Relaxed structures from a DFT study of these cases:
- a 2-atom Mg cluster on bare α-Al2O3(0001)
- a single Mg adatom on bare α-Al2O3(0001)
- a 3-atom Mg cluster on bare α-Al2O3(0001)
- a 4-atom Mg cluster on bare α-Al2O3(0001)
- a 5-atom Mg cluster on bare α-Al2O3(0001)
- a 6-atom Mg cluster on bare α-Al2O3(0001)

They can include metastable forms and reference structures, such as a clean host or a free molecule. Learned potentials proposed many of the starting structures, and made any amorphous part.

A slab (Al56Mg5O84), relaxed in r2SCAN+rVV10 with the first 35 atoms held:
145
Lattice="12.5758 0 0 -6.2879 10.891 0 0 0 25.3" pbc="T T F"
Al 0.001 0 2
Al 8.085 1.556 2
Al 3.594 3.112 2
Al -0.897 4.668 2
Al 7.187 6.224 2
Al 2.696 7.78 2
Al -1.796 9.336 2
O 11.002 0.59 2.137
O 1.299 1.069 2.137
O 3.871 1.453 2.137
O 6.511 2.146 2.137
O 9.383 2.625 2.137
O -0.621 3.009 2.137
O 2.019 3.702 2.137
O 4.892 4.181 2.137
O 7.464 4.565 2.137
O -2.472 5.258 2.137
O 0.401 5.737 2.137
O 2.972 6.121 2.137
O 5.612 6.814 2.137
O -4.091 7.293 2.137
O -1.519 7.677 2.137
O 1.121 8.369 2.137
O 3.994 8.848 2.137
O 6.565 9.233 2.137
O -3.37 9.925 2.137
O -0.498 10.404 2.137
O 2.074 10.789 2.137
Al 5.39 1.038 3.002
Al 0.899 2.593 3.002
Al 8.984 4.149 3.002
Al 4.492 5.705 3.002
Al 0.001 7.261 3.002
Al -4.49 8.817 3.002
Al 3.594 10.373 3.002
Al 2.702 0.519 3.287
Al 10.788 2.075 3.277
Al 6.276 3.628 3.277
Al 1.799 5.185 3.289
Al -2.684 6.75 3.276
Al 5.388 8.297 3.272
Al 0.888 9.852 3.282
O 4.279 0.064 4.275
O 6.805 0.554 4.284
O 9.588 0.963 4.301
O -0.229 1.608 4.3
O 2.293 2.113 4.292
O 5.105 2.484 4.277
O 7.882 3.174 4.277
O 10.39 3.679 4.282
O 0.617 4.033 4.281
O 3.384 4.728 4.288
O 5.908 5.223 4.281
O 8.685 5.599 4.268
O -1.127 6.263 4.297
O 1.393 6.774 4.277
O 4.198 7.171 4.288
O 6.964 7.856 4.26
O -3.093 8.337 4.272
O -0.291 8.698 4.264
O 2.488 9.405 4.27
O 4.993 9.925 4.275
O -4.772 10.272 4.275
Al 7.177 6.262 5.14
Al 0.032 0 5.186
Al 8.055 1.558 5.196
Al 3.594 3.094 5.204
Al -0.86 4.646 5.2
Al 2.663 7.773 5.182
Al -1.79 9.336 5.172
Al 8.988 4.16 5.465
Al 3.593 10.39 5.488
Al 5.372 1.012 5.637
Al 0.916 2.592 5.623
Al 4.463 5.691 5.613
Al -0.002 7.251 5.63
Al -4.474 8.841 5.608
O 6.713 2.04 6.442
O 5.807 6.687 6.423
O 8.282 7.185 6.427
O 1.302 8.27 6.442
O 6.549 9.455 6.427
O -0.676 10.259 6.429
O 8.439 0.108 6.506
O 1.1 0.956 6.499
O 3.88 1.678 6.494
O -0.606 3.211 6.489
O 2.204 3.599 6.513
O 4.72 4.057 6.453
O 7.541 4.733 6.526
O -2.382 5.126 6.523
O 0.184 5.616 6.489
O 2.971 6.362 6.472
O -1.536 7.883 6.457
O 3.816 8.832 6.491
O -3.182 9.809 6.465
O 11.091 0.433 6.59
O 9.188 2.674 6.573
Al 5.405 8.278 7.319
Al 6.244 3.6 7.374
Al -2.705 6.799 7.367
Al 2.735 0.49 7.536
Al 1.836 5.2 7.546
Al 0.839 9.831 7.493
Al 10.815 2.107 7.593
Al 7.164 6.257 7.739
Al 8.018 1.546 7.846
Al 3.638 3.114 7.828
Al -0.842 4.709 7.823
Al 2.631 7.756 7.79
Al -1.815 9.334 7.766
Al -6.227 10.854 7.812
Al 9.017 4.137 8.026
Al 3.576 10.419 8.114
O 6.864 0.441 8.544
O 9.586 1.155 8.602
O 7.681 3.15 8.625
O -2.016 3.616 8.612
O 3.279 4.685 8.636
O 6.027 5.107 8.564
O 8.727 5.798 8.564
O 1.508 6.677 8.622
O 4.235 7.355 8.579
O 6.761 7.801 8.552
O -0.294 8.874 8.641
O 2.306 9.334 8.569
O 5.125 9.756 8.622
O -4.739 10.386 8.64
O -2.155 10.87 8.583
O -0.358 1.506 8.66
O 2.498 1.998 8.664
O 5.187 2.674 8.72
O 0.654 4.244 8.676
O -1.314 6.246 8.655
O -2.982 8.2 8.657
Al 0.93 2.586 8.859
Al 4.508 5.743 9.296
Al -4.532 8.792 9.332
Al 5.368 0.964 9.374
Al 0.023 7.243 9.377
Mg 6.484 3.747 10.109
Mg -2.727 6.643 10.104
Mg 5.242 8.363 10.058
Mg -0.305 9.578 10.709
Mg 7.018 6.438 11.385

A slab (Al56Mg5O84), relaxed in r2SCAN+rVV10 with the first 35 atoms held:
145
Lattice="12.5758 0 0 -6.2879 10.891 0 0 0 25.3" pbc="T T F"
Al 0.001 0 2
Al 8.085 1.556 2
Al 3.594 3.112 2
Al -0.897 4.668 2
Al 7.187 6.224 2
Al 2.696 7.78 2
Al -1.796 9.336 2
O 11.002 0.59 2.137
O 1.299 1.069 2.137
O 3.871 1.453 2.137
O 6.511 2.146 2.137
O 9.383 2.625 2.137
O -0.621 3.009 2.137
O 2.019 3.702 2.137
O 4.892 4.181 2.137
O 7.464 4.565 2.137
O -2.472 5.258 2.137
O 0.401 5.737 2.137
O 2.972 6.121 2.137
O 5.612 6.814 2.137
O -4.091 7.293 2.137
O -1.519 7.677 2.137
O 1.121 8.369 2.137
O 3.994 8.848 2.137
O 6.565 9.233 2.137
O -3.37 9.925 2.137
O -0.498 10.404 2.137
O 2.074 10.789 2.137
Al 5.39 1.038 3.002
Al 0.899 2.593 3.002
Al 8.984 4.149 3.002
Al 4.492 5.705 3.002
Al 0.001 7.261 3.002
Al -4.49 8.817 3.002
Al 3.594 10.373 3.002
Al 2.696 0.515 3.285
Al 10.774 2.065 3.287
Al 6.287 3.628 3.29
Al 1.806 5.188 3.279
Al -2.693 6.749 3.278
Al 5.39 8.303 3.285
Al 0.9 9.857 3.281
O 4.273 0.07 4.265
O 6.785 0.559 4.275
O 9.586 0.953 4.291
O -0.212 1.624 4.283
O 2.302 2.125 4.278
O 5.113 2.489 4.279
O 7.881 3.174 4.296
O 10.404 3.667 4.307
O 0.608 4.041 4.284
O 3.383 4.712 4.296
O 5.92 5.214 4.316
O 8.691 5.588 4.293
O -1.12 6.275 4.284
O 1.401 6.772 4.272
O 4.22 7.142 4.27
O 6.969 7.857 4.271
O -3.097 8.341 4.266
O -0.288 8.707 4.264
O 2.481 9.4 4.269
O 4.984 9.901 4.272
O -4.787 10.291 4.296
Al 2.716 7.779 5.138
Al -1.806 9.347 5.136
Al 8.059 1.541 5.2
Al 3.623 3.089 5.192
Al -0.878 4.675 5.193
Al 7.187 6.272 5.18
Al 6.254 10.886 5.2
Al 0.906 2.578 5.504
Al 8.985 4.127 5.524
Al 5.387 1.042 5.627
Al 4.52 5.681 5.633
Al 0.006 7.268 5.586
Al -4.505 8.852 5.623
Al 3.598 10.374 5.63
O 8.347 0.119 6.448
O 2.976 6.33 6.434
O 8.29 7.179 6.431
O -1.515 7.89 6.418
O 1.31 8.25 6.422
O -3.171 9.828 6.447
O -0.684 10.282 6.44
O 11.179 0.493 6.459
O 1.116 1.052 6.537
O 3.865 1.655 6.466
O 6.694 2.017 6.488
O 2.136 3.57 6.512
O 4.697 4.046 6.499
O -2.314 5.128 6.497
O 0.19 5.629 6.466
O 5.819 6.689 6.482
O 3.807 8.72 6.452
O 6.55 9.464 6.458
O 9.21 2.587 6.56
O -0.501 3.192 6.59
O 7.593 4.711 6.643
Al 1.812 5.221 7.327
Al -2.705 6.789 7.301
Al 0.894 9.837 7.333
Al 2.71 0.491 7.516
Al 5.387 8.31 7.503
Al 10.747 2.002 7.599
Al 6.246 3.573 7.595
Al 2.688 7.788 7.698
Al -1.782 9.328 7.697
Al 8.043 1.491 7.829
Al 3.627 3.076 7.805
Al -0.892 4.699 7.836
Al 7.144 6.252 7.825
Al 6.254 10.846 7.812
Al 0.869 2.562 8.159
Al 8.914 4.112 8.203
O -2.962 8.205 8.522
O 9.571 1.036 8.641
O -0.401 1.509 8.631
O 2.444 2.005 8.599
O -2.061 3.59 8.596
O 3.198 4.67 8.605
O 6.009 5.127 8.64
O -1.305 6.266 8.637
O 1.531 6.649 8.571
O 6.808 7.791 8.635
O -0.247 8.875 8.582
O 2.261 9.327 8.563
O 5.098 9.767 8.607
O -4.763 10.421 8.58
O 6.896 0.38 8.656
O 5.098 2.609 8.68
O 7.663 3.032 8.659
O 0.673 4.252 8.679
O 8.746 5.812 8.664
O 4.172 7.348 8.653
O -2.182 10.807 8.667
Al 5.366 1.017 9.336
Al 4.502 5.7 9.282
Al 0.02 7.275 9.318
Al -4.511 8.844 9.25
Al 3.598 10.333 9.293
Mg 1.884 5.221 10.04
Mg -2.715 6.837 10.018
Mg 0.889 9.853 10.127
Mg 3.553 7.892 10.727
Mg -2.347 10.05 10.732

A slab (Al56Mg5O84), relaxed in r2SCAN+rVV10 with the first 35 atoms held:
145
Lattice="12.5758 0 0 -6.2879 10.891 0 0 0 25.3" pbc="T T F"
Al 0.001 0 2
Al 8.085 1.556 2
Al 3.594 3.112 2
Al -0.897 4.668 2
Al 7.187 6.224 2
Al 2.696 7.78 2
Al -1.796 9.336 2
O 11.002 0.59 2.137
O 1.299 1.069 2.137
O 3.871 1.453 2.137
O 6.511 2.146 2.137
O 9.383 2.625 2.137
O -0.621 3.009 2.137
O 2.019 3.702 2.137
O 4.892 4.181 2.137
O 7.464 4.565 2.137
O -2.472 5.258 2.137
O 0.401 5.737 2.137
O 2.972 6.121 2.137
O 5.612 6.814 2.137
O -4.091 7.293 2.137
O -1.519 7.677 2.137
O 1.121 8.369 2.137
O 3.994 8.848 2.137
O 6.565 9.233 2.137
O -3.37 9.925 2.137
O -0.498 10.404 2.137
O 2.074 10.789 2.137
Al 5.39 1.038 3.002
Al 0.899 2.593 3.002
Al 8.984 4.149 3.002
Al 4.492 5.705 3.002
Al 0.001 7.261 3.002
Al -4.49 8.817 3.002
Al 3.594 10.373 3.002
Al 2.702 0.528 3.284
Al 10.781 2.084 3.29
Al 6.284 3.623 3.284
Al 1.795 5.186 3.296
Al -2.684 6.733 3.277
Al 5.381 8.294 3.275
Al 0.899 9.856 3.284
O 4.258 0.045 4.293
O 6.804 0.554 4.288
O 9.603 0.932 4.286
O -0.237 1.614 4.307
O 2.283 2.112 4.286
O 5.091 2.475 4.276
O 7.874 3.185 4.271
O 10.385 3.68 4.284
O 0.603 4.039 4.292
O 3.369 4.732 4.292
O 5.88 5.221 4.262
O 8.694 5.626 4.283
O -1.11 6.29 4.277
O 1.403 6.776 4.285
O 4.2 7.172 4.293
O 6.976 7.84 4.267
O -3.085 8.351 4.273
O -0.268 8.706 4.258
O 2.501 9.395 4.276
O 5.019 9.905 4.307
O -4.783 10.269 4.281
Al 7.156 6.198 5.139
Al 0.024 0.025 5.209
Al 8.088 1.578 5.186
Al 3.576 3.097 5.195
Al -0.892 4.68 5.2
Al 2.672 7.77 5.2
Al -1.744 9.315 5.152
Al -4.482 8.817 5.46
Al 3.593 10.378 5.512
Al 5.375 1.032 5.635
Al 0.88 2.623 5.628
Al 9.002 4.151 5.612
Al 4.455 5.689 5.619
Al 0.026 7.247 5.634
O 6.707 2.054 6.431
O 4.708 4.054 6.445
O 7.474 4.81 6.434
O -2.282 5.18 6.447
O 5.802 6.694 6.42
O -1.515 7.902 6.441
O -0.705 10.263 6.424
O 8.438 0.072 6.507
O 1.07 0.984 6.494
O 3.854 1.675 6.48
O 9.181 2.537 6.472
O -0.644 3.227 6.522
O 2.184 3.608 6.51
O 0.206 5.632 6.499
O 2.984 6.372 6.5
O 8.305 7.289 6.515
O 1.317 8.273 6.457
O 3.834 8.811 6.52
O 6.634 9.399 6.505
O 11.112 0.404 6.611
O -3.314 9.75 6.569
Al 6.282 3.627 7.347
Al 5.38 8.236 7.345
Al -2.643 6.737 7.368
Al 0.891 9.845 7.484
Al 2.716 0.574 7.555
Al 10.715 2.184 7.584
Al 1.802 5.215 7.55
Al 7.182 6.178 7.736
Al 0.002 0.064 7.849
Al 8.043 1.599 7.797
Al 3.628 3.144 7.806
Al -0.921 4.718 7.817
Al 2.671 7.747 7.839
Al -1.741 9.347 7.759
Al -4.456 8.873 8.016
Al 3.594 10.422 8.202
O 6.887 0.462 8.501
O 6.81 7.788 8.526
O -2.162 10.878 8.549
O 9.576 1.169 8.62
O 7.667 3.155 8.633
O 3.255 4.692 8.628
O 6.026 5.085 8.554
O 8.741 5.829 8.579
O -2.934 8.225 8.598
O -0.254 8.898 8.648
O 2.326 9.328 8.599
O -4.771 10.467 8.61
O -0.413 1.585 8.679
O 2.472 2.047 8.665
O 5.162 2.649 8.663
O -2.112 3.662 8.664
O 0.6 4.286 8.68
O -1.315 6.273 8.67
O 1.522 6.689 8.655
O 4.283 7.34 8.674
O 5.159 9.757 8.674
Al 0.9 2.639 8.866
Al 5.383 0.947 9.318
Al 8.933 4.211 9.329
Al 4.52 5.678 9.341
Al 0.026 7.254 9.369
Mg 5.607 8.304 10.05
Mg 6.266 3.539 10.128
Mg -2.773 6.938 10.131
Mg -0.344 9.582 10.733
Mg 7.098 6.059 11.383

A slab (Al56Mg5O84), relaxed in r2SCAN+rVV10 with the first 35 atoms held:
145
Lattice="12.5758 0 0 -6.2879 10.891 0 0 0 25.3" pbc="T T F"
Al 0.001 0 2
Al 8.085 1.556 2
Al 3.594 3.112 2
Al -0.897 4.668 2
Al 7.187 6.224 2
Al 2.696 7.78 2
Al -1.796 9.336 2
O 11.002 0.59 2.137
O 1.299 1.069 2.137
O 3.871 1.453 2.137
O 6.511 2.146 2.137
O 9.383 2.625 2.137
O -0.621 3.009 2.137
O 2.019 3.702 2.137
O 4.892 4.181 2.137
O 7.464 4.565 2.137
O -2.472 5.258 2.137
O 0.401 5.737 2.137
O 2.972 6.121 2.137
O 5.612 6.814 2.137
O -4.091 7.293 2.137
O -1.519 7.677 2.137
O 1.121 8.369 2.137
O 3.994 8.848 2.137
O 6.565 9.233 2.137
O -3.37 9.925 2.137
O -0.498 10.404 2.137
O 2.074 10.789 2.137
Al 5.39 1.038 3.002
Al 0.899 2.593 3.002
Al 8.984 4.149 3.002
Al 4.492 5.705 3.002
Al 0.001 7.261 3.002
Al -4.49 8.817 3.002
Al 3.594 10.373 3.002
Al 2.694 0.518 3.291
Al 10.786 2.067 3.285
Al 6.279 3.63 3.274
Al 1.8 5.187 3.288
Al -2.684 6.751 3.278
Al 5.385 8.306 3.281
Al 0.898 9.847 3.286
O 4.272 0.063 4.283
O 6.78 0.558 4.275
O 9.59 0.966 4.304
O -0.207 1.626 4.282
O 2.312 2.114 4.299
O 5.106 2.483 4.285
O 7.874 3.16 4.285
O 10.39 3.679 4.289
O 0.63 4.039 4.284
O 3.388 4.724 4.282
O 5.913 5.216 4.282
O 8.686 5.595 4.269
O -1.127 6.261 4.301
O 1.393 6.777 4.276
O 4.209 7.153 4.271
O 6.966 7.854 4.264
O -3.097 8.338 4.275
O -0.298 8.709 4.279
O 2.482 9.414 4.268
O 4.989 9.913 4.276
O -4.777 10.275 4.286
Al 7.175 6.261 5.135
Al -0.005 0.014 5.186
Al 8.052 1.522 5.183
Al 3.601 3.11 5.197
Al -0.847 4.643 5.202
Al 2.69 7.788 5.157
Al -1.804 9.335 5.184
Al 8.982 4.147 5.446
Al 5.372 1.022 5.58
Al 0.925 2.585 5.617
Al 4.472 5.699 5.608
Al 0.009 7.257 5.629
Al -4.494 8.846 5.611
Al 3.601 10.393 5.629
O 5.812 6.685 6.434
O 8.285 7.18 6.432
O -1.547 7.876 6.446
O 1.321 8.282 6.419
O 3.811 8.742 6.444
O 6.544 9.449 6.44
O 8.362 0.148 6.465
O 11.2 0.496 6.486
O 1.133 0.963 6.503
O 3.913 1.645 6.537
O 6.687 2.027 6.488
O -0.585 3.217 6.49
O 2.221 3.596 6.509
O 4.725 4.064 6.453
O 7.548 4.722 6.521
O -2.392 5.112 6.54
O 0.175 5.624 6.498
O 2.977 6.34 6.454
O -3.182 9.794 6.486
O -0.686 10.32 6.483
O 9.199 2.658 6.582
Al 6.255 3.617 7.402
Al -2.706 6.79 7.359
Al 5.374 8.307 7.352
Al 2.678 0.467 7.528
Al 1.848 5.224 7.535
Al 0.885 9.811 7.459
Al 10.845 2.047 7.56
Al 7.163 6.284 7.717
Al 2.689 7.781 7.726
Al 8.101 1.508 7.816
Al 3.606 3.149 7.804
Al -0.821 4.701 7.845
Al -1.82 9.278 7.797
Al 6.291 10.844 7.789
Al 9.059 4.106 7.946
O -0.271 8.844 8.531
O 9.629 1.109 8.609
O 7.722 3.141 8.628
O -1.998 3.586 8.598
O 3.289 4.697 8.641
O 6.067 5.118 8.587
O 8.71 5.747 8.563
O 1.54 6.704 8.562
O 4.24 7.349 8.61
O 6.761 7.799 8.567
O 2.304 9.322 8.608
O 5.103 9.763 8.632
O -4.772 10.387 8.631
O 6.951 0.433 8.65
Al 5.357 1.008 8.651
O -0.353 1.495 8.672
O 2.509 1.996 8.66
O 5.161 2.703 8.656
O 0.683 4.243 8.675
O -1.298 6.242 8.708
O -2.995 8.16 8.674
O -2.213 10.805 8.657
Al 0.935 2.577 8.843
Al 4.533 5.731 9.294
Al 0.069 7.301 9.341
Al -4.547 8.804 9.336
Al 3.56 10.423 9.305
Mg 7.078 4.283 10.145
Mg -2.779 6.541 10.078
Mg 5.168 8.399 10.155
Mg 1.818 8.884 10.698
Mg 7.17 6.841 11.506

A slab (Al56Mg5O84), relaxed in PBEsol with the first 35 atoms held:
145
Lattice="12.5758 0 0 -6.2879 10.891 0 0 0 25.3" pbc="T T F"
Al 0.001 0 2
Al 8.085 1.556 2
Al 3.594 3.112 2
Al -0.897 4.668 2
Al 7.187 6.224 2
Al 2.696 7.78 2
Al -1.796 9.336 2
O 11.002 0.59 2.137
O 1.299 1.069 2.137
O 3.871 1.453 2.137
O 6.511 2.146 2.137
O 9.383 2.625 2.137
O -0.621 3.009 2.137
O 2.019 3.702 2.137
O 4.892 4.181 2.137
O 7.464 4.565 2.137
O -2.472 5.258 2.137
O 0.401 5.737 2.137
O 2.972 6.121 2.137
O 5.612 6.814 2.137
O -4.091 7.293 2.137
O -1.519 7.677 2.137
O 1.121 8.369 2.137
O 3.994 8.848 2.137
O 6.565 9.233 2.137
O -3.37 9.925 2.137
O -0.498 10.404 2.137
O 2.074 10.789 2.137
Al 5.39 1.038 3.002
Al 0.899 2.593 3.002
Al 8.984 4.149 3.002
Al 4.492 5.705 3.002
Al 0.001 7.261 3.002
Al -4.49 8.817 3.002
Al 3.594 10.373 3.002
Al 2.696 0.515 3.296
Al 10.774 2.065 3.297
Al 6.286 3.628 3.301
Al 1.806 5.188 3.291
Al -2.693 6.749 3.29
Al 5.389 8.303 3.297
Al 0.9 9.857 3.293
O 4.272 0.073 4.274
O 6.784 0.557 4.284
O 9.588 0.954 4.302
O -0.214 1.625 4.292
O 2.302 2.123 4.286
O 5.116 2.489 4.288
O 7.879 3.174 4.304
O 10.405 3.665 4.316
O 0.611 4.042 4.292
O 3.381 4.713 4.307
O 5.919 5.212 4.326
O 8.693 5.589 4.301
O -1.122 6.276 4.294
O 1.399 6.77 4.281
O 4.223 7.141 4.279
O 6.967 7.86 4.281
O -3.099 8.339 4.275
O -0.286 8.708 4.272
O 2.48 9.403 4.279
O 4.983 9.899 4.281
O -4.786 10.292 4.306
Al 2.716 7.779 5.15
Al -1.806 9.347 5.147
Al 8.059 1.541 5.213
Al 3.624 3.088 5.205
Al -0.878 4.675 5.205
Al 7.187 6.272 5.192
Al 6.253 10.886 5.213
Al 0.906 2.578 5.514
Al 8.984 4.127 5.534
Al 5.388 1.042 5.641
Al 4.519 5.682 5.648
Al 0.005 7.268 5.6
Al -4.504 8.852 5.638
Al 3.599 10.373 5.644
O -1.517 7.89 6.435
O 1.312 8.252 6.439
O 8.348 0.121 6.469
O 11.18 0.495 6.48
O 3.865 1.655 6.485
O 6.694 2.019 6.508
O 2.134 3.567 6.534
O 4.699 4.045 6.52
O -2.317 5.123 6.517
O 0.187 5.628 6.484
O 2.974 6.329 6.452
O 5.82 6.69 6.501
O 8.289 7.178 6.451
O 3.81 8.719 6.47
O 6.549 9.465 6.479
O -3.171 9.831 6.465
O -0.683 10.282 6.457
O 1.117 1.054 6.557
O 9.212 2.591 6.583
O -0.5 3.19 6.61
O 7.592 4.71 6.662
Al -2.704 6.787 7.33
Al 1.809 5.22 7.356
Al 0.893 9.838 7.36
Al 2.712 0.492 7.542
Al 5.387 8.311 7.528
Al 10.75 2.002 7.629
Al 6.246 3.572 7.623
Al 2.687 7.788 7.72
Al -1.781 9.327 7.719
Al 3.627 3.074 7.831
Al 6.254 10.849 7.838
Al 8.044 1.493 7.855
Al -0.89 4.699 7.863
Al 7.146 6.253 7.85
Al 0.873 2.562 8.158
Al 8.919 4.11 8.2
O 2.446 2.001 8.633
O -2.057 3.586 8.633
O 3.194 4.667 8.636
O 1.532 6.649 8.601
O -2.959 8.203 8.553
O -0.247 8.88 8.612
O 2.256 9.326 8.594
O 5.105 9.764 8.647
O -4.761 10.428 8.617
O 6.9 0.378 8.69
O 9.573 1.042 8.68
O -0.4 1.511 8.668
O 5.099 2.616 8.722
O 7.663 3.035 8.694
O 0.676 4.254 8.708
O 6.014 5.123 8.676
O 8.749 5.812 8.691
O -1.309 6.265 8.669
O 4.173 7.354 8.683
O 6.801 7.789 8.675
O -2.186 10.805 8.699
Al 4.5 5.703 9.313
Al -4.509 8.844 9.282
Al 3.596 10.331 9.325
Al 5.364 1.014 9.371
Al 0.019 7.277 9.361
Mg 1.879 5.221 10.078
Mg -2.716 6.833 10.055
Mg 0.888 9.849 10.167
Mg 3.519 7.889 10.757
Mg -2.323 10.016 10.764

A slab (Al56Mg5O84), relaxed in rev-vdW-DF2 with the first 35 atoms held:
145
Lattice="12.5758 0 0 -6.2879 10.891 0 0 0 25.3" pbc="T T F"
Al 0.001 0 2
Al 8.085 1.556 2
Al 3.594 3.112 2
Al -0.897 4.668 2
Al 7.187 6.224 2
Al 2.696 7.78 2
Al -1.796 9.336 2
O 11.002 0.59 2.137
O 1.299 1.069 2.137
O 3.871 1.453 2.137
O 6.511 2.146 2.137
O 9.383 2.625 2.137
O -0.621 3.009 2.137
O 2.019 3.702 2.137
O 4.892 4.181 2.137
O 7.464 4.565 2.137
O -2.472 5.258 2.137
O 0.401 5.737 2.137
O 2.972 6.121 2.137
O 5.612 6.814 2.137
O -4.091 7.293 2.137
O -1.519 7.677 2.137
O 1.121 8.369 2.137
O 3.994 8.848 2.137
O 6.565 9.233 2.137
O -3.37 9.925 2.137
O -0.498 10.404 2.137
O 2.074 10.789 2.137
Al 5.39 1.038 3.002
Al 0.899 2.593 3.002
Al 8.984 4.149 3.002
Al 4.492 5.705 3.002
Al 0.001 7.261 3.002
Al -4.49 8.817 3.002
Al 3.594 10.373 3.002
Al 2.696 0.515 3.304
Al 10.774 2.065 3.306
Al 6.287 3.628 3.309
Al 1.805 5.187 3.298
Al -2.693 6.749 3.298
Al 5.389 8.303 3.304
Al 0.9 9.857 3.301
O 4.272 0.07 4.284
O 6.786 0.557 4.294
O 9.587 0.953 4.31
O -0.215 1.624 4.302
O 2.302 2.122 4.297
O 5.114 2.49 4.297
O 7.877 3.175 4.315
O 10.404 3.664 4.327
O 0.611 4.043 4.304
O 3.38 4.714 4.314
O 5.919 5.212 4.334
O 8.694 5.591 4.312
O -1.122 6.276 4.304
O 1.401 6.771 4.292
O 4.222 7.143 4.288
O 6.968 7.857 4.289
O -3.096 8.339 4.285
O -0.286 8.709 4.283
O 2.479 9.4 4.289
O 4.985 9.898 4.29
O -4.785 10.291 4.314
Al 8.06 1.542 5.224
Al 3.622 3.09 5.215
Al -0.88 4.674 5.218
Al 7.188 6.27 5.204
Al 2.716 7.779 5.165
Al -1.805 9.347 5.163
Al 6.256 10.886 5.223
Al 0.905 2.578 5.538
Al 8.983 4.127 5.558
Al 0.006 7.268 5.616
Al 5.387 1.042 5.656
Al 4.519 5.683 5.661
Al -4.503 8.85 5.652
Al 3.598 10.373 5.658
O 8.346 0.116 6.488
O 11.179 0.494 6.495
O 3.862 1.654 6.502
O 6.692 2.02 6.526
O 4.7 4.049 6.534
O -2.315 5.13 6.535
O 0.192 5.629 6.505
O 2.977 6.33 6.473
O 5.817 6.692 6.518
O 8.291 7.178 6.47
O -1.515 7.89 6.458
O 1.31 8.252 6.464
O 3.81 8.721 6.491
O 6.549 9.459 6.494
O -3.172 9.829 6.486
O -0.683 10.284 6.48
O 1.118 1.046 6.573
O 9.211 2.583 6.596
O -0.509 3.189 6.627
O 2.137 3.574 6.551
O 7.586 4.711 6.678
Al 1.813 5.224 7.378
Al -2.703 6.791 7.353
Al 0.893 9.835 7.386
Al 5.386 8.308 7.545
Al 2.712 0.49 7.557
Al 10.747 2.002 7.635
Al 6.246 3.577 7.632
Al 3.625 3.081 7.849
Al 2.689 7.789 7.753
Al -1.782 9.329 7.752
Al 8.042 1.489 7.875
Al -0.892 4.703 7.881
Al 7.144 6.254 7.87
Al 6.255 10.844 7.855
Al 0.869 2.561 8.235
Al 8.916 4.111 8.279
O 1.534 6.65 8.636
O -2.963 8.206 8.591
O -0.248 8.876 8.647
O 2.261 9.328 8.633
O -4.762 10.425 8.639
O 6.896 0.38 8.722
O 9.572 1.044 8.699
O -0.408 1.502 8.694
O 2.449 2.003 8.662
O 5.097 2.62 8.736
O 7.657 3.029 8.722
O -2.054 3.586 8.661
O 0.671 4.256 8.741
O 3.197 4.67 8.667
O 6.015 5.124 8.697
O 8.743 5.815 8.726
O -1.309 6.266 8.697
O 4.177 7.348 8.714
O 6.802 7.79 8.697
O 5.102 9.763 8.666
O -2.184 10.812 8.726
Al -4.518 8.847 9.321
Al 5.362 1.029 9.403
Al 4.51 5.696 9.353
Al 0.018 7.272 9.399
Al 3.605 10.342 9.361
Mg 1.883 5.219 10.123
Mg -2.717 6.83 10.1
Mg 0.886 9.851 10.202
Mg 3.607 7.911 10.801
Mg -2.388 10.092 10.81
